Relaxed structures from a DFT study of interstitial H in amorphous In-W oxide (In:W = 14:1)

They can include metastable forms and reference structures, such as a clean host or a free molecule. Learned potentials proposed many of the starting structures, and made any amorphous part.

A periodic cell (HIn56O96W4, charge -1), relaxed in HSE06:
157
Lattice="12.7153 0 0 0 12.7153 0 0 0 12.7153" pbc="T T T"
O 5.581 0.781 0.145
In 2.675 1.494 0.112
O 11.217 4.255 0.124
O 2.787 12.179 0.146
O 12.659 0.138 0.219
In 0.562 4.614 0.21
In 7.631 4.732 0.271
In 6.319 8.278 0.338
In 4.793 11.577 0.419
O 4.489 9.48 0.479
O 0.992 2.595 0.698
O 9.682 6.501 0.733
O 4.766 6.816 0.928
O 2.331 5.38 1.048
In 8.6 10.819 1.01
In 11.892 11.196 1.091
O 8.188 8.693 1.299
In 5.294 2.389 1.379
O 8.073 0.214 1.634
In 3.255 8.244 1.588
O 1.094 7.978 1.67
O 5.976 4.311 1.759
O 8.594 4.184 1.994
O 11.095 2.099 2.085
O 10.666 8.847 2.083
O 3.284 1.778 2.222
In 10.672 4.197 2.243
W 9.449 7.554 2.219
O 10.227 11.559 2.154
In 4.205 5.257 2.251
O 0.065 4.495 2.501
O 4.919 11.847 2.52
In 1.352 2.765 2.795
In 9.774 0.821 2.923
O 0.196 11.122 2.927
In 1.351 6.005 3.019
O 7.811 6.876 3.008
O 10.563 6.257 3.118
O 6.054 1.722 3.244
O 3.234 6.879 3.244
O 2.746 9.508 3.245
In 6.874 12.352 3.278
O 2.734 4.227 3.426
In 0.748 9.163 3.422
O 8.095 10.608 3.41
In 7.288 4.906 3.468
O 5.529 8.948 3.614
In 4.057 0.83 3.948
In 10.205 10.451 3.96
In 4.249 10.577 4.101
O 9.899 3.519 4.2
O 5.279 5.304 4.174
O 9.44 8.383 4.225
O 8.327 0.75 4.523
O 0.886 1.801 4.546
O 0.535 7.166 4.543
In 7.417 8.792 4.452
In 0.403 12.492 4.516
In 4.76 7.32 4.599
O 10.855 12.477 4.615
O 2.66 12.11 4.748
O 11.807 9.346 4.763
O 5.565 12.226 4.935
In 11.086 7.171 4.965
In 6.807 2.154 5.232
O 4.541 2.334 5.348
In 3.732 4.255 5.285
O 7.555 4.188 5.458
O 6.522 7.384 5.84
W 9.886 3.762 5.947
O 1.842 4.882 5.947
O 9.784 5.657 5.966
O 11.581 3.278 6.183
O 7.378 10.066 6.155
In 9.593 0.197 6.307
O 3.701 7.246 6.305
O 4.326 10.176 6.277
In 1.654 6.976 6.438
O 0.404 11.557 6.404
O 8.987 2.319 6.553
In 0.939 3.062 6.575
O 9.987 10.606 6.721
H 2.671 2.447 6.776
In 12.034 9.576 6.824
In 2.536 11.246 6.759
In 6.689 5.631 6.949
In 5.927 11.752 6.899
O 11.604 7.407 7.006
O 1.385 9.041 6.978
O 6.321 1.348 7.07
O 4.931 4.412 7.056
In 4.422 2.102 7.603
In 4.859 8.597 7.557
O 8.03 12.173 7.578
O 4.031 12.603 7.592
O 8.92 8.317 7.686
W 8.479 10.031 7.657
O 10.845 0.581 7.898
In 10.031 6.412 8.018
O 0.624 1.59 8.139
O 10.033 4.205 8.062
O 2.141 6.414 8.424
O 5.494 6.792 8.404
O 6.509 10.176 8.43
In 12.616 12.315 8.378
O 0.279 4.079 8.497
In 3.858 5.348 8.597
In 11.318 2.529 8.732
O 8.015 5.899 8.717
O 12.055 10.028 8.83
O 1.872 11.487 8.811
In 7.358 1.231 8.883
O 3.549 9.047 9.063
In 1.458 9.276 9.13
O 3.432 3.304 9.167
O 6.762 3.306 9.225
O 8.896 10.313 9.473
O 5.181 1.247 9.602
O 9.306 1.97 9.564
In 8.629 3.972 9.632
In 0.533 5.852 9.578
In 3.661 12.488 9.688
In 1.43 2.76 9.829
O 11.083 5.862 9.928
In 6.55 6.698 10.186
O 0.387 7.823 10.168
O 11.86 12.093 10.355
In 6.881 10.67 10.532
In 9.916 0.128 10.641
O 4.849 5.29 10.557
In 10.915 9.93 10.636
O 7.718 12.686 10.585
O 2.204 0.971 10.732
O 12.199 2.434 10.677
In 5.201 3.061 10.694
O 6.048 8.621 10.905
O 4.785 11.214 10.853
O 1.608 4.728 11.06
In 3.92 9.247 11.08
O 1.893 10.02 11.145
O 10.101 7.871 11.238
O 9.136 4.985 11.375
In 1.083 11.893 11.495
W 10.553 6.223 11.679
In 3.436 5.638 12.018
O 2.805 7.622 11.966
O 9.802 11.082 11.998
O 6.902 3.013 12.102
O 7.093 6.503 12.15
In 0.826 8.28 12.191
O 9.692 1.316 12.302
O 12.244 6.499 12.345
O 12.237 9.856 12.318
O 3.974 3.166 12.445
In 7.631 1.066 12.454
In 11.616 1.995 12.685
O 6.832 10.661 12.668

A periodic cell (HIn56O96W4, charge -1), relaxed in r2SCAN:
157
Lattice="12.7153 0 0 0 12.7153 0 0 0 12.7153" pbc="T T T"
O 5.361 1.002 0.102
In 7.587 4.582 0.14
O 12.525 12.653 0.123
In 0.597 4.519 0.154
In 3.108 1.707 0.259
In 6.32 7.907 0.38
In 4.836 11.609 0.493
O 1.096 2.49 0.587
O 9.703 6.49 0.643
O 4.756 9.405 0.582
In 11.466 10.964 0.74
O 2.741 12.292 0.724
O 2.356 5.258 0.996
O 4.865 6.504 0.95
In 8.493 10.699 1.134
O 8.078 8.66 1.156
In 3.35 8.068 1.488
O 1.085 7.776 1.64
O 6.069 4.079 1.695
O 7.736 0.922 1.899
In 5.82 2.032 1.886
O 8.617 4.192 1.891
O 10.51 8.996 1.853
O 11.229 2.116 2.089
In 10.663 4.208 2.105
W 9.451 7.536 2.115
O 10.057 11.751 2.093
In 4.12 4.822 2.179
O 3.725 2.043 2.305
O 0 4.448 2.384
O 0.061 10.8 2.414
O 5.112 11.997 2.515
In 1.394 12.403 2.511
In 1.02 2.565 2.815
In 1.352 5.915 2.913
O 7.844 6.837 2.851
O 2.738 9.552 2.944
In 9.792 0.967 2.976
O 10.619 6.356 3.022
O 3.276 6.738 3.105
In 0.759 9.058 3.297
In 7.274 4.868 3.421
O 8.071 10.637 3.357
O 2.482 4.113 3.492
O 5.574 8.898 3.539
In 6.948 12.392 3.58
In 4.293 10.521 3.89
In 10.368 10.6 3.909
O 5.915 1.88 3.979
O 5.22 5.097 4.042
O 9.887 3.635 4.138
O 9.485 8.493 4.116
In 3.982 0.935 4.181
O 0.508 7.095 4.43
In 4.796 7.191 4.44
O 2.655 11.974 4.418
In 7.456 8.845 4.474
O 10.929 12.575 4.531
O 8.429 0.744 4.652
H 12.622 1.196 4.827
O 0.501 1.968 4.827
O 11.917 9.39 4.754
In 11.079 7.271 4.908
O 5.407 12.06 4.976
In 3.6 4.274 5.291
O 7.634 4.267 5.471
O 6.631 7.206 5.493
In 7.179 2.193 5.599
O 3.421 2.199 5.752
W 9.909 4.026 5.885
O 9.66 5.906 5.92
O 3.435 6.91 5.952
O 11.642 3.925 6.101
O 4.157 9.934 6.128
O 1.776 4.653 6.237
O 7.427 10.174 6.191
In 10.061 0.35 6.354
In 1.328 6.742 6.393
In 2.363 11.13 6.409
O 9.183 2.43 6.532
In 0.803 2.864 6.705
O 10.156 10.714 6.686
O 0.403 11.526 6.817
O 5.001 4.395 6.876
In 6.679 5.707 6.88
O 11.838 7.278 6.906
In 12.11 9.645 6.865
In 5.611 11.433 6.896
O 6.146 1.065 6.989
O 1.568 9.006 7.045
O 11.625 1.366 7.449
In 3.811 8.305 7.468
O 9.085 8.509 7.627
O 3.748 12.283 7.607
In 4.152 1.801 7.656
W 8.585 10.276 7.664
O 8.61 12.352 7.702
In 10.043 6.587 8.012
O 1.657 1.498 8.127
O 9.907 4.398 8.056
O 5.323 6.966 8.186
O 2.269 6.49 8.333
In 3.913 5.242 8.445
O 6.693 10.689 8.478
In 0.124 12.712 8.529
O 0.291 3.924 8.607
In 7.319 1.11 8.75
O 7.913 6.001 8.664
In 11.184 2.856 8.906
O 6.686 3.179 8.873
O 11.979 9.398 8.885
O 3.507 3.276 9.093
O 3.462 9.379 9.173
In 1.336 9.409 9.346
O 5.112 1.099 9.517
O 9.322 2.02 9.478
In 0.674 5.811 9.528
O 8.831 10.245 9.548
In 8.403 3.977 9.582
O 1.567 11.568 9.611
In 3.602 12.34 9.738
O 11.232 5.919 9.811
O 11.339 11.907 9.76
In 1.588 2.668 9.97
In 6.463 6.841 9.999
O 4.93 5.335 10.338
O 0.799 7.675 10.303
O 7.703 0.033 10.5
O 12.285 2.008 10.532
In 5.25 3.011 10.546
In 10.759 9.883 10.49
In 9.84 0.19 10.609
In 6.907 10.748 10.609
O 2.48 0.987 11.034
O 1.648 4.633 10.996
O 6.151 8.705 10.952
O 4.767 11.223 11.04
O 9.982 7.797 11.087
O 9.218 4.931 11.249
In 4.004 9.194 11.189
W 10.563 6.197 11.545
O 7.149 2.964 11.63
O 2.09 9.935 11.679
In 1.362 11.869 11.774
O 7.097 6.347 11.945
In 3.568 5.507 11.954
O 12.209 9.73 12.001
O 2.987 7.518 12.063
O 9.751 10.967 12.087
O 4.057 3.444 12.222
O 12.221 6.427 12.315
In 0.87 8.207 12.287
In 7.539 0.949 12.428
O 9.665 1.209 12.379
In 11.667 1.883 12.653
O 11.266 4.077 12.68
O 6.957 11.389 12.699

A periodic cell (HIn56O96W4, charge -1), relaxed in HSE06:
157
Lattice="12.7153 0 0 0 12.7153 0 0 0 12.7153" pbc="T T T"
O 11.286 4.026 0.016
O 5.366 0.99 0.124
In 7.584 4.581 0.148
O 12.529 12.644 0.079
In 0.593 4.491 0.16
In 3.119 1.707 0.261
In 6.312 7.908 0.337
In 4.849 11.607 0.498
O 1.116 2.481 0.601
O 9.705 6.522 0.625
O 4.743 9.402 0.571
In 11.482 10.97 0.719
O 2.755 12.291 0.705
O 4.863 6.519 0.935
O 2.348 5.253 0.989
O 8.053 8.637 1.148
In 8.504 10.657 1.102
In 3.347 8.072 1.489
O 1.09 7.774 1.634
O 6.066 4.077 1.715
O 7.72 0.912 1.891
In 5.812 2.034 1.891
O 8.623 4.241 1.892
O 10.461 8.996 1.889
O 11.177 2.078 2.093
In 10.674 4.162 2.113
W 9.438 7.517 2.119
O 10.058 11.713 2.069
In 4.142 4.872 2.173
O 3.726 1.979 2.315
O 0.017 4.424 2.409
O 0.107 10.794 2.362
O 5.124 11.947 2.52
In 1.393 12.425 2.497
In 1.094 2.568 2.821
In 1.359 5.909 2.905
O 7.854 6.835 2.864
In 9.786 0.901 2.968
O 10.621 6.371 3.008
O 2.749 9.516 2.98
O 3.284 6.735 3.095
In 0.762 9.061 3.281
O 8.071 10.62 3.342
In 7.28 4.875 3.427
O 2.531 4.116 3.465
O 5.57 8.905 3.594
In 6.95 12.368 3.557
In 4.29 10.52 3.906
In 10.337 10.547 3.874
O 5.913 1.876 3.973
O 5.227 5.114 4.045
O 9.9 3.69 4.147
O 9.471 8.478 4.143
In 4.001 0.921 4.195
O 0.514 7.088 4.419
In 4.792 7.193 4.449
O 2.683 11.971 4.435
In 7.452 8.848 4.498
O 10.864 12.493 4.539
O 8.417 0.742 4.62
O 11.92 9.389 4.734
O 0.554 2.012 4.846
H 12.7 1.231 4.855
In 11.088 7.276 4.896
O 5.435 12.059 4.981
In 3.619 4.255 5.276
O 7.631 4.263 5.464
O 6.627 7.201 5.498
In 7.193 2.184 5.568
O 3.474 2.199 5.76
W 9.91 4.022 5.89
O 9.684 5.899 5.928
O 3.434 6.959 5.954
O 11.628 3.885 6.12
O 1.792 4.669 6.189
O 4.162 9.966 6.167
O 7.448 10.167 6.208
In 10.039 0.326 6.351
In 1.343 6.759 6.378
In 2.389 11.159 6.426
O 9.179 2.427 6.507
In 0.822 2.91 6.718
O 10.169 10.692 6.766
O 0.433 11.511 6.822
O 4.989 4.419 6.878
In 6.663 5.713 6.877
O 11.828 7.307 6.886
In 12.138 9.636 6.857
In 5.63 11.449 6.9
O 6.176 1.103 6.998
O 1.575 9 7.051
O 11.574 1.314 7.463
In 3.811 8.324 7.473
O 3.774 12.317 7.616
In 4.209 1.831 7.658
O 9.061 8.505 7.673
W 8.591 10.266 7.684
O 8.594 12.351 7.694
In 10.037 6.589 7.99
O 1.599 1.518 8.127
O 9.91 4.392 8.055
O 5.303 6.965 8.188
O 2.233 6.447 8.315
In 3.895 5.247 8.443
O 6.694 10.692 8.479
In 0.117 12.697 8.517
O 0.269 3.938 8.606
O 7.887 5.992 8.652
In 7.337 1.129 8.758
In 11.184 2.826 8.892
O 6.695 3.188 8.923
O 12.006 9.445 8.886
O 3.499 3.276 9.076
O 3.447 9.345 9.19
In 1.34 9.419 9.359
O 5.119 1.124 9.523
O 9.315 2.03 9.481
In 0.653 5.813 9.538
In 8.422 3.997 9.568
O 8.83 10.267 9.558
O 1.59 11.592 9.604
In 3.613 12.378 9.739
O 11.205 5.986 9.784
O 11.352 11.933 9.791
In 1.574 2.672 9.961
In 6.436 6.83 9.989
O 4.889 5.347 10.337
O 0.816 7.671 10.3
O 7.693 0.04 10.503
O 12.281 2.049 10.543
In 10.772 9.908 10.482
In 9.824 0.187 10.604
In 5.254 3.026 10.558
In 6.886 10.755 10.6
O 6.127 8.696 10.941
O 2.488 1.01 11.031
O 1.628 4.63 10.998
O 4.75 11.227 11.035
O 9.939 7.821 11.068
O 9.24 4.94 11.238
In 3.978 9.207 11.199
W 10.536 6.245 11.519
O 7.129 2.959 11.68
O 2.046 9.94 11.653
In 1.395 11.897 11.762
In 3.538 5.509 11.949
O 7.078 6.323 11.926
O 12.149 9.654 12.031
O 2.978 7.527 12.078
O 9.763 10.971 12.083
O 4.053 3.446 12.217
O 12.187 6.409 12.277
In 0.861 8.195 12.282
In 7.54 0.947 12.434
O 9.661 1.198 12.363
In 11.659 1.867 12.659
O 6.963 11.366 12.686

A periodic cell (In56O96W4), relaxed in r2SCAN:
156
Lattice="12.7153 0 0 0 12.7153 0 0 0 12.7153" pbc="T T T"
O 12.609 0.041 0.067
O 11.236 4.21 0.057
O 5.102 0.995 0.25
In 2.862 1.536 0.219
In 7.569 4.486 0.177
In 0.6 4.652 0.314
In 6.309 7.975 0.519
In 4.854 11.535 0.453
O 2.716 11.984 0.467
O 0.941 2.568 0.56
O 4.701 9.397 0.564
O 9.725 6.528 0.703
In 11.553 11.134 0.782
O 2.433 5.341 1.034
In 8.588 10.685 1.087
O 8.141 8.659 1.17
O 1.168 8.046 1.484
In 3.285 8.058 1.54
O 6.013 3.955 1.743
O 5.07 6.851 1.722
O 7.65 0.98 1.888
O 8.612 4.202 1.913
In 5.688 1.887 2.014
O 10.556 9.046 1.957
O 11.232 2.123 2.098
O 10.067 11.864 2.058
In 10.656 4.302 2.16
In 4.199 4.966 2.17
W 9.471 7.578 2.182
O 2.421 1.169 2.359
In 1.974 11.778 2.441
O 0.042 4.435 2.506
O 0.096 10.884 2.498
O 5.14 12.004 2.467
In 0.591 2.35 2.698
In 9.706 1.056 3.023
O 7.889 6.891 2.974
O 2.725 9.78 3
O 10.64 6.352 3.054
O 3.029 6.799 3.29
In 0.701 8.989 3.271
O 8.169 10.591 3.296
In 7.292 4.891 3.39
O 2.951 3.842 3.461
In 1.445 5.49 3.549
In 6.998 12.278 3.502
O 5.635 9.06 3.572
In 10.395 10.601 3.834
O 5.25 2.083 4.024
In 4.409 10.692 4.029
O 9.855 3.542 4.092
O 5.335 5.272 4.074
O 9.506 8.468 4.172
In 3.145 1.494 4.338
In 4.825 7.305 4.262
O 0.479 7.169 4.439
O 8.16 0.992 4.507
In 7.491 8.862 4.518
O 2.764 12.081 4.541
O 10.588 12.551 4.577
O 1.013 1.942 4.654
O 11.887 9.423 4.777
In 11.093 7.267 4.97
O 5.678 12.059 5.021
O 7.613 4.268 5.432
In 3.782 4.513 5.366
In 6.838 2.261 5.488
O 1.653 4.919 5.661
O 6.46 7.471 5.748
W 9.882 3.922 5.855
O 9.69 5.82 5.912
O 11.617 3.665 6.027
O 3.655 6.954 6.005
O 3.229 2.585 6.125
O 4.265 10.037 6.154
O 7.573 10.185 6.177
In 9.901 0.345 6.431
In 1.531 6.957 6.396
O 9.066 2.415 6.523
In 0.98 2.937 6.503
In 2.44 11.117 6.489
O 0.456 11.5 6.72
O 5.15 4.446 6.938
In 6.798 5.773 6.884
In 12.138 9.649 6.889
O 11.812 7.307 6.97
O 1.557 9.015 6.995
O 10.217 10.779 6.959
In 5.797 11.602 6.955
O 6.044 1.217 7.06
In 4.503 8.36 7.345
O 11.492 1.191 7.488
O 9.091 8.448 7.675
W 8.621 10.196 7.709
O 3.836 12.29 7.659
O 8.361 12.363 7.664
In 4.076 1.771 7.811
O 9.961 4.356 8.009
In 10.102 6.531 8.031
O 1.607 1.482 8.079
O 2.255 6.184 8.234
O 0.35 3.881 8.402
O 5.505 6.862 8.36
In 0.15 12.641 8.425
In 4.048 5.229 8.541
O 6.682 10.472 8.472
O 8.027 5.994 8.729
In 7.311 1.204 8.79
In 11.231 2.81 8.762
O 12.112 9.428 8.935
O 6.696 3.23 9.055
O 3.65 9.135 9.054
O 3.491 3.283 9.204
In 1.527 9.258 9.223
In 0.633 5.713 9.442
O 1.653 11.473 9.433
O 9.341 2.019 9.459
O 5.115 1.074 9.629
In 8.501 3.989 9.579
O 8.913 10.298 9.592
In 3.619 12.278 9.797
In 1.536 2.634 9.923
O 11.222 5.803 9.888
O 11.511 11.966 9.921
In 6.581 6.74 10.175
O 0.922 7.551 10.24
O 7.724 0.033 10.506
O 12.229 2.17 10.503
O 4.961 5.244 10.464
In 10.872 9.915 10.512
In 9.863 0.199 10.578
In 6.969 10.725 10.593
In 5.217 2.95 10.685
O 2.349 0.903 10.972
O 1.498 4.578 11.021
O 6.3 8.665 11.038
O 4.852 11.141 10.996
O 10.098 7.806 11.137
In 4.129 9.076 11.111
O 9.134 4.98 11.322
O 2.18 9.8 11.365
W 10.59 6.178 11.624
In 1.183 11.666 11.569
O 7.067 2.838 11.781
In 3.356 5.337 11.83
O 12.397 9.927 12.016
O 3.222 7.399 12.095
O 9.851 10.959 12.108
O 6.894 6.269 12.179
In 0.95 8.225 12.17
O 3.881 3.32 12.291
O 9.68 1.222 12.364
O 12.256 6.491 12.352
In 7.549 0.901 12.465
In 11.646 1.957 12.558
O 7.004 11.422 12.713
